Relaxed structures from a DFT study of BuOH adsorbed on hydroxylated α-Al2O3(0001), with 15.3 bridging OH per nm²

They can include metastable forms and reference structures, such as a clean host or a free molecule. Learned potentials proposed many of the starting structures, and made any amorphous part.

The free adsorbate (C4H10O), relaxed in r2SCAN+rVV10:
15
C4H10O
C -2.093 -0.481 0.134
C -0.798 0.316 0.199
C 0.432 -0.556 -0.018
C 1.733 0.213 0.04
O 1.742 1.155 -1.032
H -2.112 -1.268 0.892
H -2.965 0.155 0.293
H -2.207 -0.961 -0.841
H -0.717 0.812 1.173
H -0.809 1.109 -0.551
H 0.466 -1.347 0.739
H 0.365 -1.054 -0.992
H 1.817 0.732 1.005
H 2.582 -0.476 -0.049
H 2.562 1.651 -0.992

A slab (Al49C4H31O85), relaxed in r2SCAN+rVV10 with the first 35 atoms held:
169
Lattice="12.5758 0 0 -6.2879 10.891 0 0 0 28" pbc="T T F"
Al 0.001 0 5
Al 8.085 1.556 5
Al 3.594 3.112 5
Al -0.897 4.668 5
Al 7.187 6.224 5
Al 2.696 7.78 5
Al -1.796 9.335 5
O 11.002 0.59 5.137
O 1.299 1.069 5.137
O 3.871 1.453 5.137
O 6.511 2.146 5.137
O 9.383 2.625 5.137
O -0.621 3.009 5.137
O 2.019 3.702 5.137
O 4.892 4.181 5.137
O 7.464 4.565 5.137
O -2.472 5.258 5.137
O 0.401 5.737 5.137
O 2.972 6.121 5.137
O 5.612 6.814 5.137
O -4.091 7.293 5.137
O -1.519 7.677 5.137
O 1.121 8.369 5.137
O 3.994 8.848 5.137
O 6.565 9.233 5.137
O -3.37 9.925 5.137
O -0.498 10.404 5.137
O 2.074 10.789 5.137
Al 5.391 1.038 6.002
Al 0.899 2.594 6.002
Al 8.984 4.149 6.002
Al 4.492 5.705 6.002
Al 0.001 7.261 6.002
Al -4.49 8.817 6.002
Al 3.594 10.373 6.002
Al 2.696 0.519 6.281
Al 10.78 2.075 6.281
Al 6.289 3.631 6.28
Al 1.796 5.188 6.281
Al -2.694 6.742 6.281
Al 5.39 8.299 6.282
Al 0.899 9.854 6.281
O 4.276 0.066 7.28
O 6.789 0.559 7.278
O 9.599 0.933 7.279
O -0.216 1.621 7.28
O 2.298 2.116 7.279
O 5.107 2.489 7.278
O 7.869 3.177 7.281
O 10.382 3.671 7.277
O 0.616 4.044 7.28
O 3.377 4.733 7.281
O 5.89 5.227 7.279
O 8.699 5.601 7.278
O -1.115 6.289 7.279
O 1.399 6.782 7.278
O 4.206 7.155 7.282
O 6.969 7.845 7.281
O -3.093 8.339 7.278
O -0.284 8.713 7.278
O 2.48 9.401 7.28
O 4.992 9.894 7.279
O -4.775 10.268 7.279
Al 3.595 3.111 8.146
Al 0.001 -0.001 8.151
Al 8.088 1.554 8.151
Al -0.897 4.667 8.152
Al 7.188 6.222 8.151
Al 2.694 7.779 8.155
Al -1.795 9.333 8.151
Al 5.39 1.036 8.609
Al 0.896 2.596 8.613
Al 8.982 4.149 8.611
Al 4.487 5.708 8.611
Al -0.002 7.262 8.611
Al -4.495 8.818 8.612
Al 3.592 10.371 8.613
O 8.361 0.12 9.464
O 11.186 0.477 9.469
O 1.113 0.966 9.466
O 3.87 1.675 9.46
O 6.697 2.033 9.466
O 9.197 2.52 9.466
O -0.624 3.23 9.463
O 2.206 3.592 9.476
O 4.708 4.075 9.466
O 7.463 4.788 9.463
O -2.29 5.144 9.467
O 0.21 5.628 9.459
O 2.967 6.339 9.471
O 5.795 6.7 9.47
O 8.298 7.188 9.466
O -1.521 7.901 9.462
O 1.306 8.261 9.461
O 3.807 8.741 9.469
O 6.563 9.456 9.464
O -3.187 9.813 9.468
O -0.685 10.3 9.466
Al 2.694 0.516 10.385
Al 10.781 2.073 10.388
Al 6.297 3.629 10.382
Al 1.782 5.189 10.394
Al -2.692 6.74 10.385
Al 5.391 8.297 10.39
Al 0.9 9.85 10.386
Al 12.554 0.02 10.723
Al 8.065 1.573 10.722
Al 3.584 3.12 10.708
Al -0.918 4.685 10.725
Al 7.166 6.245 10.722
Al 2.671 7.794 10.73
Al -1.82 9.355 10.722
O 6.94 0.443 11.612
H 4.826 0.598 11.645
O 9.605 1.098 11.569
O -0.421 1.544 11.628
O 2.457 2.007 11.609
H 0.326 2.167 11.641
O 5.123 2.648 11.56
O 7.664 3.097 11.627
O -2.045 3.554 11.611
H 8.42 3.709 11.649
O 0.62 4.222 11.578
O 3.212 4.655 11.627
O 6.042 5.109 11.611
H 3.956 5.287 11.611
O 8.706 5.766 11.567
O -1.323 6.212 11.621
O 1.53 6.672 11.579
H -0.566 6.822 11.635
O 4.217 7.317 11.567
O 6.765 7.766 11.63
O -2.945 8.223 11.61
O -0.279 8.883 11.569
O 2.271 9.318 11.631
O 5.142 9.778 11.613
O -4.768 10.441 11.566
O -2.219 10.879 11.629
H 7.519 8.379 11.651
H 3.026 9.931 11.653
H 7.341 0.152 12.434
H 2.854 1.697 12.427
H -1.648 3.277 12.441
H 6.445 4.82 12.432
H -2.547 7.936 12.435
H 5.537 9.488 12.438
H 9.773 1.361 12.473
H 5.314 2.883 12.467
H 0.756 4.474 12.5
H 8.878 6.023 12.472
H 1.691 6.477 12.508
H 4.369 7.557 12.481
H -0.115 9.142 12.475
H -4.611 10.694 12.476
H 2.596 4.786 13.148
H 1.131 2.488 13.862
O 1.988 5.041 13.895
H 2.66 0.461 14.195
H 3.547 2.857 14.35
H 0.965 0.138 14.608
C 1.545 2.222 14.838
C 1.845 0.728 14.878
C 2.782 3.069 15.11
C 2.51 4.566 15.125
H 3.43 5.108 15.381
H 0.776 2.462 15.58
H 2.162 0.412 15.874
H 1.765 4.803 15.89
H 3.225 2.788 16.073

A slab (Al49C4H31O85), relaxed in r2SCAN+rVV10 with the first 35 atoms held:
169
Lattice="12.5758 0 0 -6.2879 10.891 0 0 0 28" pbc="T T F"
Al 0.001 0 5
Al 8.085 1.556 5
Al 3.594 3.112 5
Al -0.897 4.668 5
Al 7.187 6.224 5
Al 2.696 7.78 5
Al -1.796 9.335 5
O 11.002 0.59 5.137
O 1.299 1.069 5.137
O 3.871 1.453 5.137
O 6.511 2.146 5.137
O 9.383 2.625 5.137
O -0.621 3.009 5.137
O 2.019 3.702 5.137
O 4.892 4.181 5.137
O 7.464 4.565 5.137
O -2.472 5.258 5.137
O 0.401 5.737 5.137
O 2.972 6.121 5.137
O 5.612 6.814 5.137
O -4.091 7.293 5.137
O -1.519 7.677 5.137
O 1.121 8.369 5.137
O 3.994 8.848 5.137
O 6.565 9.233 5.137
O -3.37 9.925 5.137
O -0.498 10.404 5.137
O 2.074 10.789 5.137
Al 5.391 1.038 6.002
Al 0.899 2.594 6.002
Al 8.984 4.149 6.002
Al 4.492 5.705 6.002
Al 0.001 7.261 6.002
Al -4.49 8.817 6.002
Al 3.594 10.373 6.002
Al 2.696 0.519 6.281
Al 10.78 2.075 6.281
Al 6.289 3.631 6.281
Al 1.797 5.188 6.281
Al -2.694 6.742 6.28
Al 5.39 8.299 6.282
Al 0.899 9.854 6.281
O 4.276 0.066 7.281
O 6.789 0.559 7.278
O 9.599 0.933 7.279
O -0.215 1.621 7.281
O 2.298 2.116 7.279
O 5.107 2.489 7.279
O 7.869 3.177 7.28
O 10.382 3.671 7.277
O 0.616 4.044 7.279
O 3.376 4.733 7.282
O 5.889 5.227 7.279
O 8.698 5.601 7.278
O -1.115 6.29 7.278
O 1.4 6.783 7.277
O 4.206 7.155 7.282
O 6.969 7.845 7.281
O -3.093 8.339 7.278
O -0.284 8.713 7.277
O 2.48 9.401 7.28
O 4.993 9.894 7.279
O -4.775 10.269 7.279
Al 3.595 3.111 8.147
Al 0.001 -0.001 8.152
Al 8.088 1.554 8.151
Al -0.898 4.668 8.15
Al 7.187 6.222 8.151
Al 2.694 7.78 8.155
Al -1.795 9.333 8.15
Al 5.391 1.037 8.61
Al 0.895 2.596 8.613
Al 8.982 4.15 8.611
Al 4.487 5.708 8.612
Al -0.002 7.263 8.611
Al -4.495 8.817 8.612
Al 3.592 10.371 8.613
O 8.362 0.12 9.465
O 11.186 0.478 9.47
O 1.115 0.967 9.467
O 3.87 1.676 9.461
O 6.696 2.033 9.466
O 9.197 2.519 9.465
O -0.624 3.231 9.462
O 2.205 3.59 9.478
O 4.706 4.076 9.468
O 7.463 4.789 9.463
O -2.29 5.145 9.465
O 0.209 5.63 9.456
O 2.966 6.338 9.471
O 5.795 6.701 9.469
O 8.298 7.188 9.466
O -1.521 7.901 9.462
O 1.307 8.262 9.46
O 3.807 8.741 9.469
O 6.564 9.457 9.466
O -3.187 9.813 9.468
O -0.684 10.3 9.466
Al 2.696 0.516 10.384
Al 10.779 2.074 10.389
Al 6.296 3.63 10.383
Al 1.782 5.188 10.391
Al -2.693 6.739 10.385
Al 5.39 8.298 10.393
Al 0.901 9.85 10.386
Al 12.555 0.021 10.723
Al 8.064 1.574 10.722
Al 3.583 3.121 10.711
Al -0.919 4.685 10.721
Al 7.165 6.246 10.722
Al 2.672 7.795 10.73
Al -1.819 9.353 10.722
O 6.939 0.443 11.611
H 4.833 0.592 11.641
O 9.603 1.103 11.575
O -0.418 1.547 11.621
O 2.467 2.003 11.628
H 0.323 2.177 11.643
O 5.123 2.65 11.562
O 7.665 3.098 11.627
O -2.051 3.558 11.602
H 8.421 3.71 11.647
O 0.619 4.222 11.572
O 3.204 4.652 11.634
O 6.041 5.11 11.61
H 3.946 5.285 11.627
O 8.705 5.767 11.568
O -1.322 6.21 11.623
O 1.528 6.673 11.576
H -0.567 6.822 11.633
O 4.216 7.318 11.566
O 6.765 7.766 11.63
O -2.944 8.222 11.61
O -0.278 8.882 11.569
O 2.271 9.319 11.63
O 5.142 9.782 11.611
O -4.766 10.441 11.57
O -2.216 10.878 11.627
H 7.519 8.379 11.653
H 3.025 9.931 11.657
H 7.34 0.154 12.434
H 2.906 1.675 12.417
H 6.44 4.825 12.435
H -2.545 7.935 12.435
H 5.525 9.493 12.443
H 9.751 1.386 12.478
H 5.31 2.889 12.468
H -1.686 3.293 12.45
H 0.766 4.516 12.481
H 8.875 6.027 12.473
H 1.676 6.488 12.508
H 4.368 7.541 12.484
H -0.114 9.142 12.474
H -4.604 10.703 12.476
H 2.558 4.759 13.165
O 1.976 5.066 13.909
H 11.365 1.78 13.956
H 1.178 2.492 13.959
H -0.591 4.258 14.144
C 11.152 2.387 14.843
H 10.122 2.75 14.786
C 1.019 3.04 14.896
C -0.423 3.533 14.948
C 2.048 4.156 15
H 3.058 3.734 15.068
H 11.221 1.726 15.711
H 1.192 2.331 15.715
H -0.585 4.086 15.881
H 1.875 4.737 15.912

A slab (Al49C4H31O85), relaxed in r2SCAN+rVV10 with the first 35 atoms held:
169
Lattice="12.5758 0 0 -6.2879 10.891 0 0 0 28" pbc="T T F"
Al 0.001 0 5
Al 8.085 1.556 5
Al 3.594 3.112 5
Al -0.897 4.668 5
Al 7.187 6.224 5
Al 2.696 7.78 5
Al -1.796 9.335 5
O 11.002 0.59 5.137
O 1.299 1.069 5.137
O 3.871 1.453 5.137
O 6.511 2.146 5.137
O 9.383 2.625 5.137
O -0.621 3.009 5.137
O 2.019 3.702 5.137
O 4.892 4.181 5.137
O 7.464 4.565 5.137
O -2.472 5.258 5.137
O 0.401 5.737 5.137
O 2.972 6.121 5.137
O 5.612 6.814 5.137
O -4.091 7.293 5.137
O -1.519 7.677 5.137
O 1.121 8.369 5.137
O 3.994 8.848 5.137
O 6.565 9.233 5.137
O -3.37 9.925 5.137
O -0.498 10.404 5.137
O 2.074 10.789 5.137
Al 5.391 1.038 6.002
Al 0.899 2.594 6.002
Al 8.984 4.149 6.002
Al 4.492 5.705 6.002
Al 0.001 7.261 6.002
Al -4.49 8.817 6.002
Al 3.594 10.373 6.002
Al 2.696 0.519 6.281
Al 10.78 2.075 6.281
Al 6.29 3.631 6.28
Al 1.796 5.188 6.281
Al -2.694 6.743 6.281
Al 5.39 8.299 6.282
Al 0.899 9.854 6.28
O 4.276 0.066 7.281
O 6.789 0.559 7.278
O 9.599 0.933 7.279
O -0.215 1.621 7.281
O 2.297 2.116 7.279
O 5.107 2.489 7.278
O 7.869 3.177 7.28
O 10.382 3.671 7.277
O 0.616 4.044 7.279
O 3.376 4.733 7.281
O 5.89 5.227 7.278
O 8.699 5.601 7.278
O -1.115 6.289 7.279
O 1.399 6.782 7.278
O 4.207 7.156 7.281
O 6.97 7.845 7.281
O -3.093 8.339 7.278
O -0.284 8.713 7.277
O 2.48 9.401 7.28
O 4.993 9.894 7.279
O -4.775 10.269 7.28
Al 3.594 3.111 8.145
Al 0.002 -0.001 8.152
Al 8.088 1.554 8.151
Al -0.897 4.667 8.152
Al 7.188 6.222 8.15
Al 2.694 7.779 8.154
Al -1.795 9.334 8.15
Al 5.39 1.037 8.609
Al 0.896 2.596 8.614
Al 8.982 4.149 8.611
Al 4.487 5.708 8.611
Al -0.002 7.263 8.611
Al -4.494 8.818 8.612
Al 3.592 10.371 8.613
O 8.361 0.12 9.464
O 11.187 0.477 9.469
O 1.114 0.967 9.469
O 3.868 1.675 9.459
O 6.698 2.033 9.465
O 9.198 2.52 9.466
O -0.623 3.231 9.464
O 2.204 3.591 9.476
O 4.707 4.076 9.464
O 7.464 4.789 9.461
O -2.29 5.144 9.467
O 0.209 5.629 9.458
O 2.966 6.339 9.469
O 5.796 6.701 9.469
O 8.299 7.188 9.466
O -1.521 7.902 9.462
O 1.306 8.262 9.46
O 3.807 8.741 9.469
O 6.565 9.457 9.466
O -3.188 9.814 9.469
O -0.685 10.301 9.466
Al 2.695 0.517 10.386
Al 10.781 2.074 10.388
Al 6.297 3.63 10.382
Al 1.78 5.188 10.393
Al -2.692 6.74 10.386
Al 5.391 8.297 10.391
Al 0.901 9.851 10.385
Al 12.554 0.022 10.725
Al 8.065 1.574 10.722
Al 3.584 3.121 10.707
Al -0.919 4.686 10.725
Al 7.167 6.246 10.721
Al 2.671 7.795 10.729
Al -1.82 9.355 10.722
O 6.941 0.443 11.612
H 4.829 0.597 11.64
O 9.605 1.098 11.568
O -0.423 1.543 11.63
O 2.463 2.009 11.624
O 5.125 2.647 11.552
O 7.666 3.097 11.629
O -2.046 3.555 11.612
O 0.619 4.224 11.579
O 3.205 4.658 11.62
O 6.044 5.11 11.605
H 3.942 5.298 11.597
O 8.706 5.766 11.567
O -1.323 6.212 11.621
O 1.529 6.674 11.578
H -0.565 6.823 11.634
O 4.216 7.314 11.566
O 6.765 7.764 11.63
O -2.944 8.223 11.61
O -0.279 8.883 11.568
O 2.272 9.319 11.63
O 5.141 9.777 11.611
O -4.767 10.442 11.572
O -2.217 10.88 11.627
H 0.323 2.166 11.659
H 8.421 3.71 11.65
H 7.519 8.377 11.653
H 3.026 9.931 11.651
H 7.344 0.151 12.433
H 2.884 1.696 12.429
H -1.648 3.277 12.44
H 6.444 4.827 12.431
H -2.545 7.933 12.433
H 5.53 9.489 12.44
H 9.775 1.358 12.473
H 5.311 2.864 12.464
H 0.761 4.493 12.496
H 8.874 6.021 12.474
H 1.693 6.485 12.507
H 4.366 7.548 12.482
H -0.115 9.143 12.474
H -4.606 10.707 12.477
H 2.602 4.773 13.173
H 4.626 4.43 13.656
O 2.024 5.087 13.917
H 6.971 3.94 14.409
H 4.686 2.994 14.674
C 4.815 4.085 14.677
H 2.191 3.338 15.019
H 6.413 5.514 14.995
C 2.343 4.423 15.13
C 6.247 4.436 15.062
C 3.765 4.697 15.596
H 3.91 5.781 15.655
H 1.626 4.78 15.873
H 6.469 4.13 16.087
H 3.886 4.302 16.612

A slab (Al49C4H31O85), relaxed in r2SCAN+rVV10 with the first 35 atoms held:
169
Lattice="12.5758 0 0 -6.2879 10.891 0 0 0 28" pbc="T T F"
Al 0.001 0 5
Al 8.085 1.556 5
Al 3.594 3.112 5
Al -0.897 4.668 5
Al 7.187 6.224 5
Al 2.696 7.78 5
Al -1.796 9.335 5
O 11.002 0.59 5.137
O 1.299 1.069 5.137
O 3.871 1.453 5.137
O 6.511 2.146 5.137
O 9.383 2.625 5.137
O -0.621 3.009 5.137
O 2.019 3.702 5.137
O 4.892 4.181 5.137
O 7.464 4.565 5.137
O -2.472 5.258 5.137
O 0.401 5.737 5.137
O 2.972 6.121 5.137
O 5.612 6.814 5.137
O -4.091 7.293 5.137
O -1.519 7.677 5.137
O 1.121 8.369 5.137
O 3.994 8.848 5.137
O 6.565 9.233 5.137
O -3.37 9.925 5.137
O -0.498 10.404 5.137
O 2.074 10.789 5.137
Al 5.391 1.038 6.002
Al 0.899 2.594 6.002
Al 8.984 4.149 6.002
Al 4.492 5.705 6.002
Al 0.001 7.261 6.002
Al -4.49 8.817 6.002
Al 3.594 10.373 6.002
Al 2.696 0.519 6.28
Al 10.779 2.075 6.281
Al 6.289 3.631 6.28
Al 1.797 5.187 6.282
Al -2.694 6.742 6.281
Al 5.39 8.298 6.281
Al 0.899 9.854 6.281
O 4.275 0.065 7.281
O 6.789 0.559 7.277
O 9.599 0.932 7.279
O -0.216 1.622 7.282
O 2.297 2.115 7.278
O 5.106 2.489 7.277
O 7.868 3.177 7.279
O 10.383 3.67 7.278
O 0.613 4.044 7.282
O 3.376 4.733 7.281
O 5.89 5.227 7.278
O 8.699 5.601 7.277
O -1.113 6.289 7.28
O 1.4 6.782 7.279
O 4.208 7.157 7.28
O 6.97 7.845 7.281
O -3.092 8.338 7.278
O -0.282 8.712 7.279
O 2.479 9.4 7.28
O 4.993 9.895 7.279
O -4.774 10.268 7.279
Al 0.001 0 8.147
Al 3.595 3.11 8.15
Al 8.085 1.555 8.151
Al -0.899 4.668 8.155
Al 7.188 6.221 8.15
Al 2.696 7.778 8.152
Al -1.794 9.333 8.151
Al 5.389 1.037 8.61
Al 0.894 2.595 8.611
Al 8.981 4.149 8.611
Al 4.489 5.706 8.611
Al -0.002 7.26 8.612
Al -4.491 8.816 8.61
Al 3.591 10.375 8.614
O 8.357 0.118 9.461
O 11.188 0.48 9.476
O 1.114 0.964 9.467
O 3.869 1.677 9.462
O 6.693 2.032 9.466
O 9.192 2.516 9.458
O -0.624 3.227 9.473
O 2.202 3.589 9.47
O 4.706 4.075 9.464
O 7.462 4.789 9.461
O -2.287 5.149 9.461
O 0.214 5.631 9.468
O 2.971 6.345 9.465
O 5.795 6.701 9.469
O 8.298 7.188 9.466
O -1.52 7.899 9.464
O 1.305 8.256 9.469
O 3.809 8.745 9.468
O 6.564 9.454 9.462
O -3.185 9.812 9.467
O -0.685 10.299 9.466
Al 2.703 0.517 10.383
Al 10.763 2.076 10.396
Al 6.291 3.627 10.384
Al 1.798 5.186 10.387
Al -2.693 6.739 10.386
Al 5.39 8.296 10.387
Al 0.9 9.852 10.388
Al 12.565 0.007 10.71
Al 8.063 1.572 10.724
Al 3.574 3.133 10.72
Al -0.923 4.681 10.73
Al 7.164 6.243 10.722
Al 2.673 7.801 10.725
Al -1.817 9.353 10.723
O 6.936 0.442 11.61
H 4.826 0.598 11.649
O 9.601 1.107 11.572
O -0.384 1.542 11.63
O 2.449 1.999 11.607
H 0.36 2.172 11.6
O 5.113 2.653 11.566
O 7.659 3.099 11.62
O 10.513 3.559 11.579
H 8.418 3.707 11.635
O 0.624 4.215 11.572
O 3.177 4.655 11.623
O 6.039 5.11 11.609
H 3.931 5.268 11.642
O 8.704 5.77 11.568
O -1.322 6.207 11.631
O 1.553 6.666 11.616
O 4.216 7.328 11.57
O 6.764 7.766 11.628
O -2.941 8.222 11.611
H 7.521 8.376 11.646
O -0.276 8.876 11.568
O 2.272 9.323 11.628
O 5.152 9.786 11.618
O -4.76 10.43 11.563
O -2.217 10.877 11.628
H -0.568 6.821 11.652
H 3.018 9.946 11.654
H 7.331 0.165 12.44
H 2.842 1.713 12.435
H 6.44 4.82 12.432
H 1.955 6.375 12.439
H -2.541 7.932 12.434
H 5.553 9.482 12.435
H 9.736 1.329 12.501
H 5.291 2.905 12.472
H -1.904 3.343 12.505
H 0.764 4.51 12.472
H 8.868 6.03 12.474
H 4.378 7.586 12.477
H -0.104 9.134 12.473
H -4.576 10.672 12.47
H 11.577 1.661 13.184
H 0.89 2.749 13.666
O 10.934 1.911 13.897
H 2.829 4.153 14.222
C 1.145 2.869 14.722
H 1.362 5.022 14.67
C 1.97 4.138 14.894
H 1.752 1.993 14.988
C 11.495 1.737 15.19
H 12.012 0.768 15.251
H -0.664 3.812 15.416
C -0.13 2.865 15.557
H 10.657 1.706 15.891
H 2.323 4.249 15.922
H 0.118 2.797 16.622

A slab (Al49C4H31O85), relaxed in r2SCAN+rVV10 with the first 35 atoms held:
169
Lattice="12.5758 0 0 -6.2879 10.891 0 0 0 28" pbc="T T F"
Al 0.001 0 5
Al 8.085 1.556 5
Al 3.594 3.112 5
Al -0.897 4.668 5
Al 7.187 6.224 5
Al 2.696 7.78 5
Al -1.796 9.335 5
O 11.002 0.59 5.137
O 1.299 1.069 5.137
O 3.871 1.453 5.137
O 6.511 2.146 5.137
O 9.383 2.625 5.137
O -0.621 3.009 5.137
O 2.019 3.702 5.137
O 4.892 4.181 5.137
O 7.464 4.565 5.137
O -2.472 5.258 5.137
O 0.401 5.737 5.137
O 2.972 6.121 5.137
O 5.612 6.814 5.137
O -4.091 7.293 5.137
O -1.519 7.677 5.137
O 1.121 8.369 5.137
O 3.994 8.848 5.137
O 6.565 9.233 5.137
O -3.37 9.925 5.137
O -0.498 10.404 5.137
O 2.074 10.789 5.137
Al 5.391 1.038 6.002
Al 0.899 2.594 6.002
Al 8.984 4.149 6.002
Al 4.492 5.705 6.002
Al 0.001 7.261 6.002
Al -4.49 8.817 6.002
Al 3.594 10.373 6.002
Al 2.695 0.52 6.28
Al 10.78 2.075 6.28
Al 6.288 3.631 6.282
Al 1.798 5.187 6.281
Al -2.694 6.742 6.281
Al 5.391 8.298 6.281
Al 0.899 9.854 6.28
O 4.275 0.065 7.282
O 6.788 0.558 7.279
O 9.597 0.933 7.279
O -0.218 1.622 7.277
O 2.298 2.116 7.276
O 5.105 2.488 7.281
O 7.868 3.177 7.281
O 10.381 3.671 7.278
O 0.614 4.046 7.277
O 3.378 4.734 7.28
O 5.891 5.226 7.279
O 8.699 5.601 7.28
O -1.115 6.289 7.281
O 1.399 6.782 7.278
O 4.209 7.156 7.279
O 6.971 7.844 7.281
O -3.092 8.339 7.28
O -0.283 8.712 7.279
O 2.479 9.4 7.28
O 4.992 9.894 7.277
O -4.773 10.267 7.278
Al 0.002 0 8.148
Al -1.794 9.335 8.148
Al 8.085 1.554 8.152
Al 3.593 3.112 8.154
Al -0.897 4.666 8.151
Al 7.188 6.222 8.152
Al 2.698 7.777 8.151
Al 5.386 1.04 8.612
Al 0.896 2.596 8.61
Al 8.979 4.149 8.612
Al 4.49 5.703 8.613
Al 0 7.26 8.611
Al -4.493 8.819 8.612
Al 3.591 10.373 8.61
O 8.361 0.12 9.463
O 11.184 0.476 9.466
O 1.107 0.963 9.451
O 3.865 1.67 9.468
O 6.694 2.033 9.469
O 9.196 2.52 9.467
O -0.623 3.233 9.462
O 2.205 3.594 9.459
O 4.706 4.073 9.469
O 7.462 4.789 9.466
O -2.29 5.145 9.469
O 0.213 5.632 9.466
O 2.972 6.344 9.464
O 5.797 6.701 9.469
O 8.3 7.19 9.469
O -1.521 7.899 9.463
O 1.307 8.257 9.467
O 3.808 8.743 9.465
O 6.564 9.454 9.461
O -3.185 9.813 9.477
O -0.684 10.299 9.469
Al 2.682 0.522 10.387
Al 10.78 2.072 10.385
Al 6.289 3.628 10.393
Al 1.799 5.183 10.386
Al -2.695 6.739 10.385
Al 5.391 8.297 10.384
Al 0.905 9.852 10.385
Al 12.555 0.019 10.716
Al 8.064 1.576 10.724
Al 3.57 3.127 10.73
Al -0.921 4.686 10.723
Al 7.164 6.243 10.725
Al 2.675 7.798 10.722
Al -1.809 9.344 10.714
O 6.939 0.441 11.61
H 4.84 0.611 11.635
O 9.605 1.097 11.569
O -0.421 1.545 11.618
O 2.425 2.006 11.572
H 0.333 2.159 11.623
O 5.114 2.648 11.565
O 7.663 3.096 11.63
O -2.046 3.554 11.611
O 0.62 4.214 11.569
O 3.169 4.651 11.629
O 6.038 5.111 11.61
O 8.707 5.771 11.57
O -1.32 6.211 11.628
O 1.55 6.666 11.611
H -0.56 6.818 11.643
O 4.217 7.324 11.569
O 6.766 7.768 11.63
O -2.93 8.227 11.626
O -0.269 8.872 11.563
O 2.274 9.32 11.628
O 5.146 9.776 11.609
O -4.77 10.453 11.571
O -2.191 10.87 11.638
H 8.417 3.71 11.653
H 3.924 5.263 11.653
H 7.518 8.384 11.655
H 3.027 9.935 11.652
H 7.334 0.159 12.439
H -1.649 3.265 12.436
H 6.418 4.824 12.444
H 1.949 6.377 12.435
H -2.504 7.903 12.424
H 5.565 9.477 12.421
H 9.775 1.35 12.477
H 2.585 1.802 12.501
H 5.266 2.865 12.484
H 0.786 4.472 12.474
H 8.869 6.03 12.477
H 4.381 7.588 12.473
H -0.081 9.112 12.47
H -4.628 10.797 12.461
H 3.46 0.07 13.219
O 2.887 0.474 13.916
H -5.509 9.599 14.03
H 4.697 10.724 14.015
H 0.462 1.208 14.203
H -3.196 9.51 14.823
C -5.254 10.162 14.937
C -3.757 10.444 14.942
C 11.271 0.27 14.975
C 0.193 0.541 15.026
H 10.699 1.194 15.099
H -5.484 9.501 15.781
H 4.672 10.474 15.766
H -3.47 10.884 15.904
H 0.447 1.068 15.954

The free adsorbate (C4H10O), relaxed in r2SCAN+rVV10:
15
C4H10O
C -0.348 -2.073 0.007
C -0.656 -0.582 0.018
C 0.579 0.27 0.278
C 0.303 1.764 0.243
O -0.171 2.213 -1.023
H 0.079 -2.395 0.96
H -1.244 -2.667 -0.174
H 0.376 -2.317 -0.775
H -1.405 -0.364 0.787
H -1.102 -0.284 -0.934
H 1.007 0.018 1.256
H 1.355 0.033 -0.462
H -0.491 2.017 0.951
H 1.2 2.323 0.539
H 0.519 2.043 -1.671
